Relaxed structures from a DFT study of the aqueous equilibrium [CoCl(H2O)5]⁺ ⇌ [CoCl(OH)(H2O)3] + H2O + H⁺

They can include metastable forms and fragments. Learned potentials proposed many of the starting structures.

A dissolved species (1 Cl, 1 Co, 10 H and 5 O atoms, charge +1, quartet), relaxed in B3LYP-D4 in a continuum of water:
17
pbc="F F F"
Co 0.325 -0.092 0.067
Cl 2.249 -1.26 0.826
O -0.758 -0.361 1.892
O 1.298 0.338 -1.809
O -0.53 -1.895 -0.735
O 0.97 1.858 0.678
O -1.403 0.902 -0.721
H -1.701 -0.129 1.857
H -0.725 -1.26 2.258
H 0.695 0.437 -2.564
H 1.937 -0.342 -2.077
H -1.366 -2.162 -0.317
H 0.067 -2.652 -0.618
H 1.935 1.949 0.742
H 0.63 2.131 1.546
H -2.259 0.665 -0.329
H -1.365 1.872 -0.695

A dissolved species (1 Cl, 1 Co, 8 H and 4 O atoms, charge +1, quartet), relaxed in B3LYP-D4 in a continuum of water:
14
pbc="F F F"
Co 0.412 0.106 -0.2
Cl 2.377 1.184 -0.68
O -1.27 0.162 -1.382
O -0.404 1.991 0.559
O 0.921 -1.772 -0.996
O 0.105 -0.614 1.703
H -1.235 -0.255 -2.259
H -1.725 1.013 -1.498
H -1.051 1.917 1.281
H 0.291 2.578 0.899
H 0.323 -2.506 -0.775
H 1.813 -2.091 -0.78
H -0.071 -1.563 1.81
H -0.488 -0.149 2.316

A dissolved species (1 Cl, 1 Co, 10 H and 5 O atoms, charge +1, quartet), relaxed in B3LYP-D4 in a continuum of water:
17
pbc="F F F"
Co 0.351 0.052 0.073
Cl 2.43 0.098 1.212
O 1.095 0.812 -1.783
O -0.713 -0.598 1.827
O 0.562 -1.979 -0.565
O -1.522 -0.019 -0.985
O -0.041 2.104 0.609
H 1.982 1.203 -1.715
H 1.162 0.148 -2.489
H -1.036 -1.513 1.777
H -0.153 -0.569 2.62
H -0.253 -2.393 -0.891
H 0.912 -2.587 0.106
H -1.772 0.805 -1.432
H -2.293 -0.264 -0.448
H 0.268 2.345 1.498
H -0.979 2.354 0.586

A dissolved species (1 Cl, 1 Co, 10 H and 5 O atoms, charge +1, quartet), relaxed in B3LYP-D4 in a continuum of water:
17
pbc="F F F"
Co 0.19 0.014 -0.273
Cl 1.003 -0.311 -2.479
O -0.59 0.395 1.686
O -0.343 -2.042 0.002
O 0.728 2.101 -0.363
O 2.075 -0.283 0.702
O -1.791 0.455 -0.987
H 2.837 -0.129 0.121
H 0.167 2.69 0.167
H -0.732 -2.464 -0.783
H 0.07 0.424 2.397
H -2.455 -0.215 -0.756
H -1.815 0.513 -1.956
H -0.959 -2.23 0.729
H 2.2 -1.179 1.054
H 0.702 2.462 -1.264
H -1.288 -0.201 2.002

A dissolved species (1 Cl, 1 Co, 8 H and 4 O atoms, charge +1, quartet), relaxed in B3LYP-D4 in a continuum of water:
14
pbc="F F F"
Co 0.198 -0.259 0.267
Cl 1.591 -0.755 2.017
O -1.818 -0.654 0.149
O 0.731 1.093 -1.192
O 0.63 -1.95 -0.901
O -0.518 1.499 1.364
H -0.721 2.284 0.829
H -2.408 -0.193 0.769
H 0.899 2.014 -0.934
H 0.401 -1.891 -1.844
H 1.445 0.842 -1.802
H -2.108 -1.581 0.126
H 0.125 1.8 2.026
H 1.553 -2.251 -0.876

A dissolved species (1 Cl, 1 Co, 10 H and 5 O atoms, charge +1, quartet), relaxed in B3LYP-D4 in a continuum of water:
17
pbc="F F F"
Co -0.057 -0.081 0.351
Cl -0.858 0.021 2.578
O 1.147 -1.826 0.623
O 1.587 1.237 0.717
O 0.712 -0.146 -1.661
O -1.273 1.578 -0.278
O -1.645 -1.436 -0.2
H 0.95 -2.303 1.446
H 2.104 -1.659 0.645
H 2.039 1.562 -0.078
H 1.37 2.028 1.236
H 0.341 0.519 -2.263
H 0.615 -0.995 -2.123
H -1.93 1.82 0.395
H -0.774 2.394 -0.451
H -2.499 -1.23 0.215
H -1.828 -1.482 -1.153

A dissolved species with 12 outer waters (1 Cl, 1 Co, 34 H and 17 O atoms, charge +1, quartet), relaxed in B3LYP-D4 in a continuum of water:
53
pbc="F F F"
Co 0.336 -0.08 0.809
Cl 2.437 -1.211 1.533
O -0.636 -0.216 2.761
O 1.115 0.2 -1.17
O -0.469 -2.017 0.517
O 1.03 1.873 1.273
O -1.503 0.766 0.081
H -1.601 -0.342 2.611
H -0.316 -1.02 3.243
H 0.812 1.016 -1.646
H 0.889 -0.55 -1.775
H -1.405 -2.16 0.245
H 0.09 -2.653 0.027
H 1.971 2.11 1.053
H 0.885 2.091 2.227
H -2.258 0.578 0.684
H -1.43 1.749 -0.029
O -3.114 -2.233 -0.224
H -2.946 -1.78 -1.085
H -3.53 -3.083 -0.431
O 0.591 -2.388 3.833
H 1.343 -2.204 3.231
H 0.947 -2.255 4.725
O -2.064 -0.661 -2.235
H -1.83 -0.099 -1.459
H -1.247 -1.176 -2.416
O 0.336 2.084 3.895
H -0.347 2.75 4.068
H -0.155 1.261 3.663
O 0.276 2.378 -2.583
H 0.943 2.822 -3.129
H -0.424 2.054 -3.21
O -3.229 -0.412 1.83
H -3.382 -1.138 1.182
H -4.098 -0.158 2.176
O -0.786 3.361 -0.235
H -0.427 3.175 -1.132
H -0.07 3.046 0.359
O -1.67 1.299 -4.126
H -2.463 1.85 -4.214
H -1.922 0.578 -3.497
O 1.623 -3.378 -0.693
H 1.846 -4.306 -0.522
H 2.143 -2.85 -0.052
O 0.415 -1.939 -2.703
H 0.872 -2.598 -2.135
H 0.817 -2.012 -3.582
O 3.863 0.294 -0.98
H 3.95 -0.324 -0.232
H 2.892 0.265 -1.156
O 3.556 2.524 0.597
H 3.77 1.787 -0.028
H 3.574 3.33 0.057

A dissolved species (1 Cl, 1 Co, 7 H and 4 O atoms, quartet), relaxed in B3LYP-D4 in a continuum of water:
13
pbc="F F F"
Co -0.233 -0.005 0.377
Cl -2.248 -1.092 0.818
O 0.538 -2.023 -0.363
O 1.266 0.19 1.543
O -0.977 1.97 0.841
O -0.04 0.435 -1.656
H -0.136 -2.666 -0.087
H 0.258 1.325 -1.904
H -1.829 2.191 0.431
H 1.921 -0.521 1.491
H -0.38 2.694 0.591
H 1.352 -2.31 0.08
H 0.507 -0.187 -2.163

A dissolved species (1 Cl, 1 Co, 5 H and 3 O atoms, quartet), relaxed in B3LYP-D4 in a continuum of water:
10
pbc="F F F"
Co -0.601 -0.246 0.023
Cl -2.499 0.834 0.677
O -0.521 -2.044 -0.55
O 0.643 -0.266 1.696
O 0.268 1.001 -1.395
H -0.872 -2.193 -1.44
H 1.592 -0.383 1.521
H 1.204 0.836 -1.599
H 0.581 0.507 2.282
H 0.205 1.954 -1.214

A dissolved species (1 Cl, 1 Co, 9 H and 5 O atoms, quartet), relaxed in B3LYP-D4 in a continuum of water:
16
pbc="F F F"
Co 0.091 0.055 -0.134
Cl 1.457 0.029 1.888
O 1.452 -1.495 -0.929
O -1.082 -1.612 0.726
O -0.991 0.136 -1.755
O -1.15 1.628 0.81
O 1.39 1.691 -0.854
H 0.982 -2.283 -1.246
H 2.004 -1.809 -0.194
H -0.76 -1.777 1.627
H -2.027 -1.413 0.829
H -1.205 -0.745 -2.093
H -2.092 1.396 0.852
H -0.874 1.724 1.736
H 0.886 2.463 -1.158
H 1.918 2.013 -0.105

A dissolved species (1 Cl, 1 Co, 9 H and 5 O atoms, quartet), relaxed in B3LYP-D4 in a continuum of water:
16
pbc="F F F"
Co -0.103 0.108 0.063
Cl 2.24 0.751 -0.227
O -0.32 0.429 -2.115
O -1.978 -0.345 0.33
O 0.336 -0.138 2.218
O -0.498 2.225 0.566
O 0.472 -1.966 -0.445
H 0.144 -1.03 2.549
H -2.3 -0.966 -0.339
H 0.294 2.743 0.347
H 1.439 -2 -0.529
H -0.648 -0.36 -2.576
H 0.578 0.566 -2.463
H -1.208 2.613 0.03
H 1.294 -0.027 2.334
H 0.259 -2.602 0.257

A dissolved species (1 Cl, 1 Co, 9 H and 5 O atoms, quartet), relaxed in B3LYP-D4 in a continuum of water:
16
pbc="F F F"
Co 0.099 0.539 -0.153
Cl -0.309 2.866 0.207
O 0.498 -1.788 -0.276
O -1.72 -0.06 0.847
O -0.981 0.307 -2.032
O 1.048 0.515 1.875
O 1.848 0.361 -1.034
H -1.856 0.326 1.727
H 2.57 0.782 -0.546
H -1.783 -0.235 -1.953
H 0.726 -0.194 2.455
H 0.027 -2.211 -1.011
H -1.787 -1.02 0.976
H 1.302 -1.385 -0.68
H 0.762 1.339 2.302
H -0.443 -0.14 -2.706

A dissolved species (1 Cl, 1 Co, 7 H and 4 O atoms, quartet), relaxed in B3LYP-D4 in a continuum of water:
13
pbc="F F F"
Co 0.175 -0.197 -0.346
Cl 2.423 -0.699 -0.71
O -0.05 1.427 0.945
O -0.015 1.054 -2.099
O -1.335 -1.262 -0.823
O 0.392 -1.293 1.643
H -0.256 1.206 1.868
H -0.672 2.128 0.688
H 0.733 1.656 -2.249
H -0.802 1.623 -2.108
H -1.615 -1.898 -0.149
H 1.262 -1.722 1.596
H -0.241 -2.022 1.745

A dissolved species (1 Cl, 1 Co, 5 H and 3 O atoms, quartet), relaxed in B3LYP-D4 in a continuum of water:
10
pbc="F F F"
Co 0.072 -0.541 -0.36
Cl -1.561 -1.751 -1.392
O -0.352 -0.657 1.679
O 1.918 -0.941 -0.391
O -0.243 1.419 -0.975
H -1.291 -0.592 1.922
H 0.106 -0.014 2.246
H 2.358 -0.72 -1.225
H -1.174 1.684 -1.074
H 0.167 2.112 -0.43

A dissolved species (1 Cl, 1 Co, 9 H and 5 O atoms, quartet), relaxed in B3LYP-D4 in a continuum of water:
16
pbc="F F F"
Co 0.151 -0.022 -0.032
Cl -1.31 -1.981 0.053
O 1.842 -1.445 -0.152
O 0.102 -0.192 -2.239
O 1.358 1.503 -0.127
O -1.655 1.249 0.086
O 0.111 -0.051 2.18
H 1.488 -2.333 0.016
H 2.506 -1.304 0.543
H -0.544 -0.878 -2.477
H -0.215 0.613 -2.68
H 1.096 2.212 0.478
H -1.723 1.893 -0.638
H -2.441 0.685 -0.004
H -0.228 0.778 2.555
H -0.538 -0.727 2.439

A dissolved species (1 Cl, 1 Co, 7 H and 4 O atoms, quartet), relaxed in B3LYP-D4 in a continuum of water:
13
pbc="F F F"
Co 0.391 0.33 -0.211
Cl 0.297 2.657 -0.201
O 0.489 0.424 2.06
O 0.159 0.149 -2.354
O 1.928 -0.804 -0.191
O -1.505 -0.492 0.134
H 2.234 -1.027 0.699
H 0.152 -0.364 2.516
H -0.05 -0.747 -2.666
H -1.805 -1.191 -0.47
H -1.701 -0.807 1.031
H -0.531 0.716 -2.736
H -0.057 1.156 2.388

A dissolved species with 12 outer waters (1 Cl, 1 Co, 33 H and 17 O atoms, quartet), relaxed in B3LYP-D4 in a continuum of water:
52
pbc="F F F"
Co -0.054 -0.776 -0.073
Cl 1.238 -0.99 2.092
O 1.555 -1.749 -1.1
O -0.952 -2.737 0.143
O -1.202 -0.534 -1.743
O -1.684 0.197 1.079
O 0.852 1.173 -0.358
H 1.387 -1.874 -2.067
H 2.338 -1.147 -1.076
H -0.478 -3.299 0.805
H -1.849 -2.629 0.526
H -1.583 -1.383 -2.005
H -2.176 0.779 0.452
H -1.337 0.774 1.807
H 0.366 1.744 -1
H 1 1.758 0.422
O -0.069 0.547 -3.798
H -0.704 0.556 -4.529
H -0.556 0.105 -3.015
O -0.44 1.534 3.093
H 0.068 2.225 2.61
H 0.171 0.77 3.095
O 0.274 -4.031 2.245
H 0.761 -3.196 2.398
H -0.529 -3.946 2.814
O -2.719 1.434 -1.128
H -3.635 1.381 -1.437
H -2.239 0.597 -1.465
O -0.544 2.768 -2.153
H -0.312 2.159 -2.891
H -1.428 2.455 -1.848
O 1.146 3.165 1.525
H 0.907 3.842 0.838
H 2.043 3.385 1.82
O -3.161 -2.003 1.667
H -4.105 -1.892 1.483
H -2.747 -1.111 1.551
O 0.364 4.793 -0.507
H 0.106 4.127 -1.185
H 1.076 5.309 -0.917
O -2.066 -3.577 3.661
H -2.54 -3.025 2.995
H -2.628 -4.357 3.788
O 3.421 0.289 -1.05
H 3.826 0.203 -0.157
H 2.587 0.781 -0.882
O 1.233 -1.9 -3.825
H 2.108 -1.881 -4.242
H 0.862 -0.994 -3.958
O 4.256 -0.127 1.578
H 4.449 0.679 2.082
H 3.342 -0.375 1.841

A dissolved species with 12 outer waters (1 Cl, 1 Co, 31 H and 16 O atoms, quartet), relaxed in B3LYP-D4 in a continuum of water:
49
pbc="F F F"
Co -0.682 0.355 0.328
Cl -2.454 -0.91 1.254
O 0.344 -1.591 -0.335
O 0.955 0.663 1.363
O -1.567 2.221 0.703
O -0.747 0.687 -1.723
H -0.336 -2.28 -0.459
H -1.187 1.541 -1.977
H -1.703 2.402 1.671
H 1.439 -0.156 1.559
H -0.982 2.941 0.367
H 0.896 -1.892 0.43
H 0.179 0.777 -2.101
O 1.723 -2.155 1.94
H 2.417 -2.831 1.914
H 0.927 -2.598 2.336
O -0.797 -5.009 0.535
H -1.201 -4.392 -0.119
H 0.1 -5.17 0.204
O 0.191 3.956 -0.502
H 1.03 3.431 -0.425
H 0.394 4.846 -0.178
O -0.658 -3.238 2.677
H -1.229 -2.515 2.347
H -0.713 -3.921 1.965
O -1.639 3.157 -2.402
H -1.383 3.362 -3.315
H -0.958 3.591 -1.838
O 1.662 -1.785 -2.719
H 2.344 -2.473 -2.727
H 1.282 -1.791 -1.806
O 1.723 0.985 -2.657
H 1.966 0.035 -2.688
H 2.108 1.356 -1.829
O 0.784 1.941 3.649
H 1.389 2.696 3.596
H 0.874 1.464 2.763
O -2.069 -3.14 -1.052
H -1.84 -2.65 -1.881
H -2.435 -2.469 -0.442
O 2.279 2.223 -0.26
H 3.133 2.49 0.11
H 1.848 1.605 0.419
O -1.82 2.602 3.369
H -0.861 2.433 3.569
H -1.979 3.522 3.628
O -1.242 -1.645 -3.218
H -0.3 -1.886 -3.3
H -1.204 -0.785 -2.741
